Relaxed crystal structures

Y6IrO12 (R-3), relaxed in r2SCANh:
{"group": "R-3", "cell": {"a": 9.735, "c": 9.308}, "sites": [["Y", "18f", 0.0427, 0.2546, 0.6444], ["Ir", "3a", 0, 0, 0], ["O", "18f", 0.0324, 0.2243, 0.4011], ["O", "18f", 0.0413, 0.1852, 0.8895]]}
